Relaxed structures from a DFT study of C2H2 adsorbed on Al-terminated γ-TiAl(110)

They can include metastable forms and reference structures, such as a clean host or a free molecule. Learned potentials proposed many of the starting structures, and made any amorphous part.

A slab (Al48C2H2Ti36), relaxed in rev-vdW-DF2 with the first 48 atoms held:
88
Lattice="12.1905 0 0 -4.0635 11.2331 0 0 0 22.5" pbc="T T F"
Al 0 1.404 6
Al 4.064 1.404 6
Al 8.127 1.404 6
Al 0 4.212 6
Al 4.064 4.212 6
Al 8.127 4.212 6
Al 0 7.021 6
Al 4.064 7.021 6
Al 8.127 7.021 6
Al 0 9.829 6
Al 4.064 9.829 6
Al 8.127 9.829 6
Ti 2.032 0 7.404
Ti 6.095 0 7.404
Ti 10.159 0 7.404
Ti 2.032 2.808 7.404
Ti 6.095 2.808 7.404
Ti 10.159 2.808 7.404
Ti -2.032 5.617 7.404
Ti 2.032 5.617 7.404
Ti 6.095 5.617 7.404
Ti -2.032 8.425 7.404
Ti 2.032 8.425 7.404
Ti 6.095 8.425 7.404
Al 0 1.404 8.808
Al 4.064 1.404 8.808
Al 8.127 1.404 8.808
Al 0 4.212 8.808
Al 4.064 4.212 8.808
Al 8.127 4.212 8.808
Al 0 7.021 8.808
Al 4.064 7.021 8.808
Al 8.127 7.021 8.808
Al 0 9.829 8.808
Al 4.064 9.829 8.808
Al 8.127 9.829 8.808
Ti 2.032 0 10.212
Ti 6.095 0 10.212
Ti 10.159 0 10.212
Ti 2.032 2.808 10.212
Ti 6.095 2.808 10.212
Ti 10.159 2.808 10.212
Ti -2.032 5.617 10.212
Ti 2.032 5.617 10.212
Ti 6.095 5.617 10.212
Ti -2.032 8.425 10.212
Ti 2.032 8.425 10.212
Ti 6.095 8.425 10.212
Al 0.019 1.438 11.644
Al 4.077 1.4 11.628
Al 8.115 1.388 11.609
Al 4.071 4.211 11.636
Al 8.109 4.229 11.61
Al 0.003 6.993 11.647
Al 4.06 7.013 11.638
Al 8.115 7.038 11.619
Al 0.009 9.808 11.631
Al 4.07 9.82 11.63
Al 8.125 9.86 11.632
Al -0.014 4.195 11.673
Ti 2.08 0.009 13.018
Ti 6.115 2.796 13.008
Ti 10.026 2.819 12.99
Ti 6.103 5.631 13.037
Ti 10.1 5.641 13.045
Ti -2.075 8.446 13.023
Ti 6.11 8.456 13.028
Ti 2.046 11.19 13.013
Ti 10.148 0.048 13.061
Ti 2.029 5.53 13.136
Ti 2.056 8.38 13.061
Ti 2.138 2.797 13.19
Al -0.019 1.46 14.323
Al 0.015 9.806 14.347
Al 4.173 1.343 14.361
Al 8.097 1.398 14.356
Al 4.234 4.18 14.388
Al 8.099 4.223 14.362
Al 4.12 7.024 14.352
Al -0.063 7.064 14.352
Al 8.105 7.052 14.354
Al 4.068 9.827 14.351
Al 8.143 9.876 14.359
Al -0.325 4.342 14.528
C 1.784 4.16 14.876
C 1.022 2.961 15.241
H 2.142 4.741 15.741
H 1.178 2.574 16.26

A slab (Al48C2H2Ti36), relaxed in rev-vdW-DF2 with the first 48 atoms held:
88
Lattice="12.1905 0 0 -4.0635 11.2331 0 0 0 22.5" pbc="T T F"
Al 0 1.404 6
Al 4.064 1.404 6
Al 8.127 1.404 6
Al 0 4.212 6
Al 4.064 4.212 6
Al 8.127 4.212 6
Al 0 7.021 6
Al 4.064 7.021 6
Al 8.127 7.021 6
Al 0 9.829 6
Al 4.064 9.829 6
Al 8.127 9.829 6
Ti 2.032 0 7.404
Ti 6.095 0 7.404
Ti 10.159 0 7.404
Ti 2.032 2.808 7.404
Ti 6.095 2.808 7.404
Ti 10.159 2.808 7.404
Ti -2.032 5.617 7.404
Ti 2.032 5.617 7.404
Ti 6.095 5.617 7.404
Ti -2.032 8.425 7.404
Ti 2.032 8.425 7.404
Ti 6.095 8.425 7.404
Al 0 1.404 8.808
Al 4.064 1.404 8.808
Al 8.127 1.404 8.808
Al 0 4.212 8.808
Al 4.064 4.212 8.808
Al 8.127 4.212 8.808
Al 0 7.021 8.808
Al 4.064 7.021 8.808
Al 8.127 7.021 8.808
Al 0 9.829 8.808
Al 4.064 9.829 8.808
Al 8.127 9.829 8.808
Ti 2.032 0 10.212
Ti 6.095 0 10.212
Ti 10.159 0 10.212
Ti 2.032 2.808 10.212
Ti 6.095 2.808 10.212
Ti 10.159 2.808 10.212
Ti -2.032 5.617 10.212
Ti 2.032 5.617 10.212
Ti 6.095 5.617 10.212
Ti -2.032 8.425 10.212
Ti 2.032 8.425 10.212
Ti 6.095 8.425 10.212
Al 0.002 1.397 11.64
Al 4.07 1.402 11.634
Al 8.118 1.399 11.634
Al 0.009 4.218 11.634
Al 4.057 4.214 11.633
Al 8.125 4.219 11.64
Al -0.016 7.014 11.62
Al 4.08 7.014 11.62
Al -0.017 9.835 11.62
Al 4.08 9.836 11.619
Al 8.126 7.029 11.655
Al 8.127 9.82 11.655
Ti 2.034 8.426 12.868
Ti 2.027 2.823 13.04
Ti 6.1 2.793 13.04
Ti 10.159 2.808 13.042
Ti -2.009 5.622 13.065
Ti 6.072 5.622 13.063
Ti 2.032 5.696 13.072
Ti -1.982 8.422 13.101
Ti 6.043 8.427 13.103
Ti -2.01 11.227 13.062
Ti 2.033 11.154 13.072
Ti 6.072 11.228 13.065
Al 0.006 1.397 14.353
Al 4.056 1.409 14.354
Al 8.125 1.409 14.36
Al 0.003 4.209 14.359
Al 4.07 4.206 14.354
Al 8.121 4.219 14.353
Al 4.113 7.029 14.449
Al 8.124 7.026 14.354
Al -0.052 9.819 14.448
Al 8.128 9.823 14.354
Al -0.047 7.03 14.451
Al 4.112 9.821 14.451
C 2.033 7.607 14.85
C 2.031 9.248 14.848
H 2.035 7.25 15.891
H 2.035 9.608 15.887
